Relaxed structures from a DFT study of V on Si's site at the double Shockley stacking fault (6,2) on (0001) in SiC (P63mc); 4H polytype

They can include metastable forms, forms that only their symmetry keeps from distorting, and reference structures, such as a clean host or a free molecule. Many lattices were held, and may come from another functional. Learned potentials proposed many of the starting structures, and made any amorphous part.

A periodic cell with the fault and a point defect at one site (144 C, 143 Si and 1 V atoms, charge +1), relaxed in r2SCAN:
288
Lattice="9.2277 -5.3276 0 0 10.6552 0 -1.538 0.8879 30.1994" pbc="T T T"
Si 4.614 -2.663 0.012
Si 7.69 -2.664 0.012
Si 0.001 0 0.012
Si 3.076 0 0.012
Si 6.152 0 0.012
Si 1.539 2.664 0.012
Si 4.614 2.664 0.012
Si 7.691 2.664 0.012
Si 0.001 5.328 0.012
Si 3.077 5.328 0.012
Si 6.152 5.328 0.012
Si 1.539 7.992 0.012
C 4.615 -2.664 1.894
C 7.691 -2.664 1.894
C 0.002 0 1.895
C 3.077 0 1.894
C 6.153 -0.001 1.894
C 1.54 2.663 1.894
C 4.615 2.663 1.894
C 7.691 2.663 1.894
C 0.001 5.327 1.895
C 3.077 5.327 1.895
C 6.153 5.327 1.894
C 1.539 7.991 1.894
Si 7.691 -4.44 2.527
Si 3.077 -1.776 2.527
Si 6.153 -1.776 2.527
Si 1.54 0.887 2.527
Si 4.615 0.888 2.527
Si 7.691 0.887 2.527
Si 0.001 3.551 2.527
Si 3.077 3.551 2.527
Si 6.153 3.551 2.527
Si 1.539 6.215 2.527
Si 4.615 6.215 2.527
Si 0.001 8.879 2.527
C 7.691 -4.441 4.418
C 3.078 -1.777 4.418
C 6.154 -1.777 4.418
C 1.54 0.887 4.418
C 4.616 0.887 4.418
C 7.691 0.887 4.418
C 0.002 3.551 4.418
C 3.078 3.551 4.418
C 6.153 3.551 4.418
C 1.54 6.215 4.418
C 4.616 6.215 4.418
C 0.002 8.878 4.418
Si 4.615 -2.665 5.042
Si 7.691 -2.665 5.042
Si 0.002 -0.001 5.042
Si 3.078 -0.001 5.042
Si 6.153 -0.001 5.042
Si 1.539 2.663 5.042
Si 4.615 2.663 5.042
Si 7.691 2.663 5.042
Si 0.002 5.327 5.042
Si 3.077 5.327 5.042
Si 6.153 5.327 5.042
Si 1.54 7.991 5.042
C 4.615 -2.665 6.928
C 7.691 -2.665 6.928
C 0.001 -0.001 6.928
C 3.077 -0.001 6.928
C 6.153 -0.001 6.928
C 1.539 2.663 6.928
C 4.615 2.663 6.928
C 7.691 2.663 6.928
C 0.001 5.327 6.928
C 3.077 5.327 6.928
C 6.153 5.327 6.928
C 1.539 7.991 6.928
Si 6.153 -3.553 7.557
Si 1.539 -0.889 7.557
Si 4.615 -0.889 7.557
Si 7.691 -0.889 7.557
Si 0.001 1.775 7.557
Si 3.077 1.775 7.557
Si 6.153 1.775 7.557
Si 1.539 4.439 7.557
Si 4.615 4.439 7.557
Si 7.691 4.439 7.557
Si 0.001 7.103 7.557
Si 3.077 7.103 7.557
C 6.152 -3.553 9.452
C 1.538 -0.889 9.452
C 4.614 -0.889 9.451
C 7.69 -0.889 9.452
C 0 1.775 9.452
C 3.077 1.775 9.452
C 6.152 1.775 9.452
C 1.538 4.439 9.451
C 4.614 4.439 9.452
C 7.69 4.439 9.452
C 0.001 7.102 9.452
C 3.076 7.103 9.452
Si 4.614 -2.665 10.072
Si 7.69 -2.665 10.072
Si 0 -0.001 10.071
Si 3.077 -0.001 10.071
Si 6.152 -0.001 10.072
Si 1.539 2.663 10.071
Si 4.615 2.663 10.071
Si 7.69 2.663 10.071
Si 0 5.327 10.072
Si 3.076 5.327 10.071
Si 6.152 5.327 10.072
Si 1.538 7.99 10.071
C 4.614 -2.665 11.963
C 7.69 -2.665 11.963
C 0 -0.001 11.963
C 3.077 -0.001 11.963
C 6.152 -0.001 11.963
C 1.539 2.663 11.963
C 4.615 2.663 11.963
C 7.69 2.663 11.963
C 0 5.327 11.963
C 3.077 5.327 11.963
C 6.152 5.327 11.963
C 1.538 7.99 11.963
Si 7.69 -4.441 12.583
Si 3.076 -1.777 12.583
Si 6.152 -1.777 12.584
Si 1.539 0.887 12.582
Si 4.615 0.887 12.583
Si 7.69 0.887 12.584
Si 0 3.551 12.583
Si 3.077 3.551 12.582
Si 6.153 3.551 12.583
Si 1.538 6.214 12.584
Si 4.615 6.215 12.584
Si 0 8.878 12.582
C 7.689 -4.44 14.477
C 3.077 -1.777 14.477
C 6.153 -1.777 14.478
C 1.539 0.887 14.477
C 4.615 0.887 14.477
C 7.69 0.887 14.478
C 0 3.552 14.477
C 3.077 3.552 14.477
C 6.152 3.551 14.478
C 1.539 6.215 14.478
C 4.614 6.215 14.478
C 0 8.878 14.477
Si 6.151 -3.552 15.098
Si 4.615 -0.889 15.093
Si 7.69 -0.888 15.098
Si -0.001 1.776 15.09
Si 3.078 1.777 15.09
Si 6.153 1.776 15.098
Si 1.538 4.439 15.094
Si 4.615 4.44 15.098
Si 7.69 4.439 15.093
Si 0 7.102 15.098
Si 3.077 7.102 15.098
Si 1.538 9.764 15.09
C 6.152 -3.552 16.993
C 4.616 -0.89 16.991
C 7.69 -0.888 16.993
C -0.002 1.777 16.988
C 3.079 1.777 16.988
C 6.153 1.776 16.993
C 1.538 4.44 16.991
C 4.615 4.439 16.993
C 7.689 4.438 16.991
C 0.001 7.102 16.993
C 3.076 7.102 16.993
C 1.539 9.764 16.989
Si 7.686 -2.662 17.613
Si 0.002 0 17.587
Si 3.075 0 17.587
Si 6.153 0.001 17.615
Si 1.538 2.661 17.587
Si 4.619 2.666 17.614
Si 7.692 2.662 17.615
Si -0.002 5.327 17.615
Si 3.078 5.327 17.615
Si 6.151 5.329 17.615
Si 1.538 7.986 17.614
Si 4.613 7.989 17.615
C 7.684 -2.661 19.507
C 3.105 -0.017 19.496
C 6.152 0.001 19.507
C 1.538 2.697 19.496
C 4.619 2.667 19.507
C 7.69 2.662 19.507
C -0.002 5.327 19.508
C 3.077 5.328 19.507
C 6.151 5.329 19.507
C 1.538 7.985 19.507
C 4.613 7.99 19.507
C -0.029 10.639 19.496
Si 7.668 -4.424 20.147
Si 6.145 -1.772 20.14
V 1.538 0.888 20.137
Si 4.635 0.904 20.147
Si 7.69 0.888 20.141
Si -0.025 3.562 20.147
Si 3.1 3.563 20.147
Si 6.158 3.555 20.14
Si 1.538 6.209 20.14
Si 4.614 6.216 20.141
Si 0.003 8.853 20.147
Si 3.073 8.853 20.147
C 6.15 -1.775 22.023
C 4.617 0.889 22.025
C 7.689 0.889 22.023
C -0.003 3.555 22.024
C 3.077 3.556 22.025
C 6.152 3.553 22.023
C 1.537 6.215 22.023
C 4.613 6.216 22.023
C 7.685 6.216 22.024
C -0.002 8.877 22.024
C 3.077 8.876 22.025
C 1.537 0.889 22.059
Si 6.145 -3.549 22.664
Si 4.615 -0.889 22.663
Si 7.684 -0.884 22.664
Si -0.024 1.79 22.667
Si 3.099 1.79 22.667
Si 6.157 1.779 22.664
Si 1.537 4.443 22.663
Si 4.618 4.444 22.664
Si 7.687 4.439 22.663
Si -0.002 7.098 22.664
Si 3.076 7.098 22.664
Si 1.537 9.741 22.667
C 6.15 -3.551 24.549
C 4.613 -0.887 24.548
C 7.688 -0.887 24.549
C -0.002 1.777 24.55
C 3.077 1.778 24.549
C 6.152 1.777 24.549
C 1.537 4.44 24.548
C 4.614 4.441 24.549
C 7.689 4.44 24.548
C -0.001 7.104 24.549
C 3.075 7.103 24.549
C 1.537 9.766 24.549
Si 3.078 -1.777 25.181
Si 6.152 -1.775 25.181
Si 1.538 0.889 25.179
Si 4.616 0.887 25.181
Si 7.689 0.889 25.181
Si -0.001 3.556 25.181
Si 3.076 3.556 25.181
Si 6.151 3.552 25.181
Si 1.537 6.216 25.181
Si 4.613 6.216 25.181
Si 7.686 6.215 25.181
Si -0.003 8.878 25.181
C 7.69 -4.439 27.059
C 3.075 -1.775 27.059
C 6.151 -1.775 27.059
C 1.538 0.889 27.057
C 4.614 0.889 27.059
C 7.69 0.889 27.06
C 0 3.552 27.059
C 3.076 3.552 27.059
C 6.152 3.553 27.059
C 1.538 6.216 27.059
C 4.614 6.216 27.06
C 0 8.88 27.059
Si 4.614 -2.663 27.697
Si 7.689 -2.663 27.696
Si 0 0.001 27.696
Si 3.076 0.001 27.696
Si 6.152 0.001 27.697
Si 1.538 2.665 27.695
Si 4.614 2.665 27.696
Si 7.689 2.664 27.697
Si 0 5.329 27.697
Si 3.076 5.329 27.697
Si 6.151 5.328 27.697
Si 1.538 7.992 27.696
C 4.614 -2.663 29.583
C 7.69 -2.664 29.583
C 0.001 0 29.582
C 3.076 0 29.583
C 6.152 0 29.583
C 1.539 2.664 29.582
C 4.615 2.664 29.583
C 7.691 2.664 29.583
C 0.001 5.328 29.584
C 3.077 5.328 29.583
C 6.153 5.328 29.583
C 1.539 7.992 29.583

A periodic cell with the fault and a point defect at one site (144 C, 143 Si and 1 V atoms, charge +1), relaxed in r2SCAN:
288
Lattice="9.2277 -5.3276 0 0 10.6552 0 -1.538 0.8879 30.1994" pbc="T T T"
Si 7.686 -2.661 0
Si 6.153 0.002 0.001
Si 9.226 0 0.001
Si 4.618 2.666 0
Si 7.691 2.662 0.001
Si 3.078 5.328 0.001
Si 6.151 5.33 0.001
Si 1.538 7.987 0
Si 4.613 7.99 0.001
C 7.686 -2.661 1.893
C 3.109 -0.018 1.882
C 6.155 0.001 1.892
C 1.539 2.699 1.882
C 4.621 2.666 1.893
C 7.691 2.662 1.892
C 0 5.328 1.892
C 3.079 5.328 1.892
C 6.151 5.328 1.892
C 1.539 7.986 1.893
C 4.615 7.989 1.892
C -0.03 10.637 1.882
Si 7.669 -4.426 2.537
Si 6.147 -1.773 2.53
V 1.539 0.887 2.528
Si 4.637 0.901 2.537
Si 7.691 0.888 2.53
Si -0.021 3.563 2.537
Si 3.1 3.563 2.536
Si 6.159 3.555 2.53
Si 1.539 6.209 2.529
Si 4.615 6.215 2.53
Si 0.002 8.854 2.537
Si 3.076 8.854 2.537
C 6.153 -1.776 4.419
C 1.539 0.888 4.438
C 4.621 0.888 4.421
C 7.691 0.888 4.419
C -0.002 3.556 4.421
C 3.081 3.556 4.421
C 6.154 3.552 4.419
C 1.54 6.215 4.419
C 4.616 6.215 4.419
C 7.686 6.216 4.421
C 0 8.874 4.421
C 3.08 8.874 4.421
Si 4.621 -2.668 5.053
Si 7.688 -2.662 5.055
Si 3.105 -0.016 5.053
Si 6.159 -0.002 5.053
Si 1.539 2.695 5.053
Si 4.619 2.666 5.055
Si 7.686 2.659 5.053
Si 0 5.334 5.053
Si 3.079 5.334 5.053
Si 6.147 5.325 5.053
Si 1.54 7.986 5.055
Si -0.026 10.639 5.053
C 4.615 -2.664 6.931
C 7.69 -2.663 6.931
C 0.001 0 6.928
C 3.076 0 6.928
C 6.153 0 6.931
C 1.539 2.664 6.928
C 4.615 2.664 6.931
C 7.69 2.663 6.931
C 0 5.329 6.931
C 3.077 5.329 6.931
C 6.152 5.328 6.931
C 1.539 7.991 6.931
Si 6.152 -3.552 7.57
Si 4.618 -0.89 7.569
Si 7.691 -0.887 7.57
Si -0.001 1.777 7.568
Si 3.078 1.777 7.567
Si 6.153 1.775 7.57
Si 1.539 4.445 7.57
Si 4.614 4.44 7.57
Si 7.686 4.438 7.569
Si 0 7.104 7.571
Si 3.077 7.104 7.571
Si 1.538 9.765 7.568
C 6.152 -3.551 9.455
C 1.538 -0.887 9.453
C 4.613 -0.887 9.454
C 7.69 -0.888 9.456
C 0 1.776 9.453
C 3.076 1.776 9.453
C 6.152 1.776 9.455
C 1.538 4.439 9.455
C 4.614 4.44 9.455
C 7.69 4.44 9.454
C 0 7.104 9.456
C 3.076 7.104 9.456
Si 4.614 -2.664 10.086
Si 7.69 -2.664 10.085
Si 0 0 10.085
Si 3.076 0 10.085
Si 6.152 0 10.086
Si 1.538 2.664 10.085
Si 4.614 2.664 10.085
Si 7.69 2.664 10.086
Si 0 5.328 10.086
Si 3.077 5.328 10.086
Si 6.152 5.328 10.086
Si 1.538 7.992 10.086
C 4.614 -2.664 11.967
C 7.69 -2.664 11.966
C 0 0 11.966
C 3.076 0 11.966
C 6.152 0 11.967
C 1.538 2.664 11.966
C 4.614 2.664 11.966
C 7.69 2.664 11.967
C 0 5.328 11.967
C 3.076 5.328 11.967
C 6.152 5.328 11.967
C 1.538 7.992 11.967
Si 7.69 -4.439 12.597
Si 3.076 -1.776 12.597
Si 6.152 -1.776 12.597
Si 1.538 0.888 12.596
Si 4.614 0.888 12.597
Si 7.69 0.888 12.597
Si 0 3.552 12.597
Si 3.076 3.552 12.597
Si 6.152 3.552 12.597
Si 1.538 6.216 12.597
Si 4.614 6.216 12.597
Si 0 8.88 12.597
C 7.69 -4.439 14.481
C 3.076 -1.776 14.48
C 6.152 -1.776 14.481
C 1.538 0.888 14.48
C 4.614 0.888 14.48
C 7.69 0.888 14.481
C 0 3.552 14.481
C 3.076 3.552 14.48
C 6.152 3.552 14.481
C 1.538 6.216 14.481
C 4.614 6.216 14.481
C 0 8.88 14.48
Si 6.152 -3.552 15.109
Si 1.538 -0.887 15.108
Si 4.614 -0.888 15.108
Si 7.69 -0.888 15.108
Si 0 1.776 15.108
Si 3.076 1.776 15.108
Si 6.152 1.776 15.109
Si 1.538 4.44 15.109
Si 4.614 4.44 15.108
Si 7.69 4.44 15.109
Si 0 7.104 15.109
Si 3.076 7.104 15.109
C 6.152 -3.551 16.994
C 1.538 -0.888 16.994
C 4.614 -0.888 16.994
C 7.69 -0.888 16.994
C 0 1.776 16.994
C 3.076 1.776 16.994
C 6.152 1.776 16.994
C 1.538 4.44 16.994
C 4.614 4.44 16.994
C 7.69 4.44 16.994
C 0 7.104 16.995
C 3.076 7.104 16.994
Si 4.614 -2.664 17.62
Si 7.69 -2.663 17.62
Si 0 0 17.62
Si 3.076 0 17.62
Si 6.152 0 17.62
Si 1.538 2.664 17.62
Si 4.614 2.664 17.62
Si 7.69 2.664 17.62
Si 0 5.328 17.62
Si 3.076 5.328 17.62
Si 6.152 5.328 17.62
Si 1.538 7.992 17.62
C 4.613 -2.663 19.508
C 7.689 -2.663 19.507
C -0.001 0.001 19.508
C 3.075 0.001 19.508
C 6.151 0.001 19.508
C 1.537 2.665 19.507
C 4.614 2.665 19.508
C 7.689 2.665 19.508
C -0.001 5.328 19.508
C 3.075 5.328 19.508
C 6.151 5.328 19.508
C 1.537 7.992 19.508
Si 7.689 -4.439 20.131
Si 3.075 -1.775 20.131
Si 6.151 -1.775 20.131
Si 1.537 0.889 20.131
Si 4.613 0.889 20.131
Si 7.689 0.889 20.131
Si -0.001 3.553 20.131
Si 3.075 3.552 20.131
Si 6.151 3.553 20.131
Si 1.537 6.216 20.131
Si 4.613 6.217 20.131
Si -0.001 8.88 20.131
C 7.688 -4.438 22.02
C 3.075 -1.775 22.02
C 6.15 -1.774 22.02
C 1.537 0.889 22.02
C 4.613 0.889 22.02
C 7.688 0.889 22.02
C -0.001 3.553 22.02
C 3.075 3.553 22.02
C 6.151 3.553 22.02
C 1.537 6.217 22.02
C 4.612 6.217 22.021
C -0.001 8.88 22.021
Si 6.15 -3.55 22.647
Si 1.537 -0.887 22.647
Si 4.612 -0.886 22.647
Si 7.688 -0.887 22.647
Si -0.001 1.777 22.646
Si 3.075 1.777 22.647
Si 6.151 1.777 22.648
Si 1.537 4.441 22.647
Si 4.613 4.441 22.647
Si 7.689 4.441 22.647
Si -0.001 7.104 22.647
Si 3.075 7.105 22.648
C 6.15 -3.55 24.544
C 1.537 -0.887 24.544
C 4.612 -0.886 24.544
C 7.688 -0.887 24.544
C -0.001 1.777 24.544
C 3.075 1.777 24.544
C 6.151 1.777 24.545
C 1.537 4.441 24.544
C 4.613 4.441 24.544
C 7.689 4.441 24.544
C -0.001 7.104 24.544
C 3.075 7.105 24.545
Si 7.688 -4.438 25.16
Si 3.075 -1.775 25.162
Si 6.15 -1.774 25.161
Si 1.537 0.889 25.16
Si 4.613 0.889 25.162
Si 7.689 0.889 25.162
Si -0.001 3.553 25.16
Si 3.076 3.553 25.161
Si 6.151 3.553 25.162
Si 1.537 6.217 25.162
Si 4.613 6.217 25.162
Si -0.001 8.88 25.161
C 7.689 -4.439 27.054
C 3.075 -1.775 27.056
C 6.15 -1.774 27.055
C 1.538 0.889 27.054
C 4.614 0.889 27.056
C 7.689 0.889 27.056
C -0.001 3.553 27.054
C 3.077 3.553 27.055
C 6.151 3.552 27.056
C 1.538 6.217 27.056
C 4.613 6.217 27.056
C -0.001 8.879 27.055
Si 4.613 -2.663 27.681
Si 7.687 -2.661 27.674
Si 3.076 0 27.677
Si 6.151 0.001 27.681
Si 1.54 2.666 27.674
Si 4.614 2.665 27.681
Si 7.689 2.664 27.681
Si 0 5.33 27.677
Si 3.076 5.329 27.681
Si 6.15 5.328 27.677
Si 1.537 7.992 27.681
Si -0.001 10.654 27.673
C 4.614 -2.663 29.581
C 7.688 -2.662 29.576
C 3.078 0 29.579
C 6.151 0 29.581
C 1.541 2.666 29.576
C 4.615 2.665 29.581
C 7.691 2.664 29.581
C 0.001 5.33 29.579
C 3.077 5.328 29.581
C 6.151 5.327 29.579
C 1.538 7.991 29.581
C 0 10.653 29.576
Si -1.536 0.889 30.173
Si 1.537 0.889 30.173
Si 0 3.551 30.173

A periodic cell with the fault and a point defect at one site (144 C, 143 Si and 1 V atoms, charge +1), relaxed in r2SCAN:
288
Lattice="9.2277 -5.3276 0 0 10.6552 0 -1.538 0.8879 30.1994" pbc="T T T"
Si 4.609 -2.66 0.012
Si 7.666 -2.649 0.019
Si 3.101 0.015 0.019
Si 6.152 0 0.013
Si 7.69 2.636 0.019
Si 1.563 2.679 0.019
Si 4.62 2.667 0.012
Si 0 5.322 0.012
Si 3.077 5.328 0.013
Si 6.128 5.342 0.019
Si 1.539 7.963 0.019
C 4.614 -2.663 1.894
C 7.689 -2.66 1.895
C 0.002 0 1.898
C 3.082 0 1.895
C 6.154 0 1.895
C 1.542 2.668 1.895
C 4.617 2.664 1.894
C 7.689 2.66 1.895
C 0.002 5.326 1.894
C 3.077 5.328 1.895
C 6.149 5.328 1.895
C 1.542 7.987 1.895
Si 7.67 -4.427 2.531
Si 3.08 -1.777 2.534
Si 6.148 -1.772 2.536
Si 1.561 0.9 2.531
Si 4.622 0.89 2.536
Si 7.691 0.881 2.536
Si 0.002 3.554 2.534
Si 3.083 3.555 2.536
Si 6.151 3.55 2.534
Si 1.54 6.209 2.536
Si 4.609 6.218 2.536
Si 0.002 8.854 2.531
C 7.692 -4.44 4.415
C 3.078 -1.777 4.418
C 6.153 -1.776 4.42
C 1.539 0.887 4.415
C 4.616 0.888 4.42
C 7.692 0.887 4.42
C 0.002 3.552 4.418
C 3.078 3.552 4.42
C 6.153 3.551 4.418
C 1.54 6.215 4.42
C 4.615 6.216 4.42
C 0.002 8.879 4.415
Si 7.692 -2.661 5.05
Si 0.002 0 5.047
Si 3.08 -0.002 5.05
Si 1.539 2.666 5.05
Si 7.689 2.662 5.05
Si 6.151 5.326 5.05
Si 1.542 7.99 5.05
Si 4.616 -2.664 5.052
Si 6.154 0 5.052
Si 4.615 2.663 5.052
Si 0.002 5.328 5.052
Si 3.078 5.327 5.052
C 4.614 -2.663 6.93
C 7.691 -2.664 6.928
C 0.001 0 6.926
C 3.076 0 6.928
C 6.153 0 6.931
C 1.539 2.663 6.928
C 4.615 2.664 6.93
C 7.691 2.664 6.928
C 0.001 5.327 6.93
C 3.077 5.328 6.93
C 6.153 5.328 6.928
C 1.538 7.992 6.929
Si 6.152 -3.551 7.566
Si 1.539 -0.888 7.565
Si 4.615 -0.888 7.567
Si 7.691 -0.888 7.567
Si 0.001 1.776 7.565
Si 3.077 1.776 7.566
Si 6.153 1.776 7.567
Si 1.539 4.44 7.567
Si 4.615 4.44 7.567
Si 7.691 4.44 7.565
Si 0.001 7.103 7.566
Si 3.077 7.104 7.567
C 6.152 -3.552 9.453
C 1.538 -0.888 9.453
C 4.614 -0.888 9.454
C 7.69 -0.888 9.454
C 0 1.776 9.452
C 3.077 1.776 9.453
C 6.153 1.776 9.454
C 1.538 4.439 9.454
C 4.615 4.44 9.454
C 7.69 4.44 9.452
C 0 7.103 9.454
C 3.076 7.104 9.454
Si 4.614 -2.664 10.082
Si 7.69 -2.664 10.082
Si 0 0 10.082
Si 3.076 0 10.082
Si 6.152 0 10.082
Si 1.538 2.664 10.082
Si 4.615 2.664 10.082
Si 7.69 2.664 10.082
Si 0 5.327 10.082
Si 3.076 5.328 10.082
Si 6.153 5.328 10.082
Si 1.538 7.992 10.082
C 4.614 -2.664 11.965
C 7.69 -2.664 11.966
C 0.001 0 11.965
C 3.076 0 11.965
C 6.152 0 11.966
C 1.539 2.664 11.965
C 4.615 2.664 11.966
C 7.69 2.664 11.965
C 0 5.327 11.966
C 3.076 5.328 11.966
C 6.152 5.328 11.965
C 1.538 7.991 11.966
Si 7.69 -4.44 12.594
Si 3.076 -1.776 12.594
Si 6.152 -1.776 12.594
Si 1.538 0.888 12.594
Si 4.614 0.888 12.594
Si 7.69 0.888 12.594
Si 0.001 3.552 12.594
Si 3.077 3.552 12.594
Si 6.153 3.552 12.594
Si 1.538 6.216 12.594
Si 4.614 6.216 12.594
Si 0 8.879 12.594
C 7.69 -4.439 14.48
C 3.076 -1.775 14.48
C 6.152 -1.776 14.48
C 1.539 0.888 14.48
C 4.614 0.888 14.48
C 7.69 0.888 14.48
C 0.001 3.552 14.48
C 3.077 3.552 14.48
C 6.152 3.552 14.48
C 1.538 6.216 14.48
C 4.614 6.216 14.48
C 0 8.879 14.48
Si 6.152 -3.551 15.106
Si 1.538 -0.888 15.106
Si 4.614 -0.888 15.106
Si 7.69 -0.888 15.106
Si 0.001 1.776 15.106
Si 3.076 1.776 15.106
Si 6.152 1.776 15.106
Si 1.539 4.44 15.106
Si 4.614 4.44 15.106
Si 7.69 4.44 15.106
Si 0 7.104 15.106
Si 3.076 7.104 15.106
C 6.152 -3.551 16.994
C 1.538 -0.888 16.994
C 4.614 -0.887 16.994
C 7.69 -0.888 16.994
C 0.001 1.776 16.994
C 3.077 1.776 16.994
C 6.152 1.776 16.994
C 1.539 4.44 16.994
C 4.614 4.44 16.994
C 7.69 4.44 16.994
C 0 7.104 16.994
C 3.076 7.104 16.994
Si 4.614 -2.663 17.618
Si 7.69 -2.664 17.618
Si 0 0 17.618
Si 3.076 0.001 17.618
Si 6.152 0 17.618
Si 1.538 2.664 17.618
Si 4.614 2.664 17.618
Si 7.69 2.664 17.618
Si 0 5.328 17.618
Si 3.076 5.328 17.618
Si 6.152 5.328 17.618
Si 1.538 7.992 17.618
C 4.613 -2.663 19.508
C 7.689 -2.663 19.508
C 0 0.001 19.508
C 3.076 0.001 19.508
C 6.151 0.001 19.508
C 1.538 2.665 19.508
C 4.614 2.665 19.508
C 7.689 2.665 19.508
C 0 5.328 19.508
C 3.075 5.329 19.508
C 6.151 5.329 19.508
C 1.537 7.992 19.508
Si 7.689 -4.439 20.129
Si 3.075 -1.775 20.129
Si 6.151 -1.775 20.129
Si 1.538 0.889 20.129
Si 4.613 0.889 20.129
Si 7.689 0.889 20.129
Si 0 3.553 20.129
Si 3.076 3.553 20.13
Si 6.151 3.553 20.129
Si 1.537 6.217 20.129
Si 4.613 6.217 20.129
Si -0.001 8.88 20.129
C 7.689 -4.438 22.021
C 3.075 -1.774 22.021
C 6.15 -1.774 22.021
C 1.537 0.89 22.021
C 4.613 0.889 22.021
C 7.689 0.889 22.021
C -0.001 3.553 22.021
C 3.075 3.553 22.021
C 6.151 3.553 22.021
C 1.537 6.217 22.021
C 4.612 6.217 22.021
C -0.001 8.881 22.021
Si 6.151 -3.55 22.645
Si 1.537 -0.886 22.646
Si 4.612 -0.886 22.646
Si 7.689 -0.886 22.646
Si -0.001 1.778 22.645
Si 3.075 1.777 22.646
Si 6.151 1.777 22.646
Si 1.537 4.441 22.646
Si 4.613 4.441 22.646
Si 7.689 4.441 22.645
Si -0.001 7.104 22.646
Si 3.074 7.105 22.646
C 6.15 -3.55 24.545
C 1.537 -0.886 24.545
C 4.612 -0.886 24.545
C 7.689 -0.887 24.545
C -0.001 1.778 24.545
C 3.076 1.778 24.545
C 6.151 1.777 24.545
C 1.538 4.441 24.545
C 4.613 4.441 24.545
C 7.689 4.441 24.545
C -0.001 7.104 24.545
C 3.074 7.106 24.545
Si 7.689 -4.438 25.154
Si 3.075 -1.774 25.163
Si 6.15 -1.773 25.159
Si 1.539 0.89 25.159
Si 4.613 0.889 25.163
Si 7.689 0.889 25.163
Si 0 3.554 25.159
Si 3.075 3.553 25.163
Si 6.15 3.552 25.159
Si 1.537 6.217 25.163
Si 4.611 6.217 25.159
Si 0 8.879 25.159
C 7.689 -4.439 27.062
C 3.075 -1.774 27.057
C 6.149 -1.773 27.056
C 1.54 0.891 27.056
C 4.614 0.889 27.056
C 7.689 0.888 27.057
C 0.002 3.554 27.056
C 3.076 3.553 27.057
C 6.152 3.55 27.056
C 1.538 6.217 27.056
C 4.611 6.218 27.056
C 0 8.878 27.056
Si 4.611 -2.661 27.683
Si 7.689 -2.653 27.661
Si 0.008 -0.004 27.661
Si 3.078 0.001 27.683
Si 6.151 0.004 27.684
Si 1.541 2.667 27.683
Si 4.612 2.663 27.684
Si 7.69 2.661 27.683
Si 0.001 5.331 27.684
Si 3.073 5.328 27.684
Si 6.143 5.324 27.661
Si 1.539 7.99 27.684
C 4.61 -2.661 29.58
C 7.691 -2.613 29.567
C 0.044 -0.025 29.567
C 3.08 0.001 29.581
C 6.15 0.003 29.581
C 1.543 2.667 29.58
C 4.613 2.661 29.581
C 7.69 2.659 29.58
C 0.002 5.332 29.581
C 3.073 5.329 29.581
C 6.109 5.303 29.567
C 1.54 7.989 29.581
V -1.537 0.888 30.167
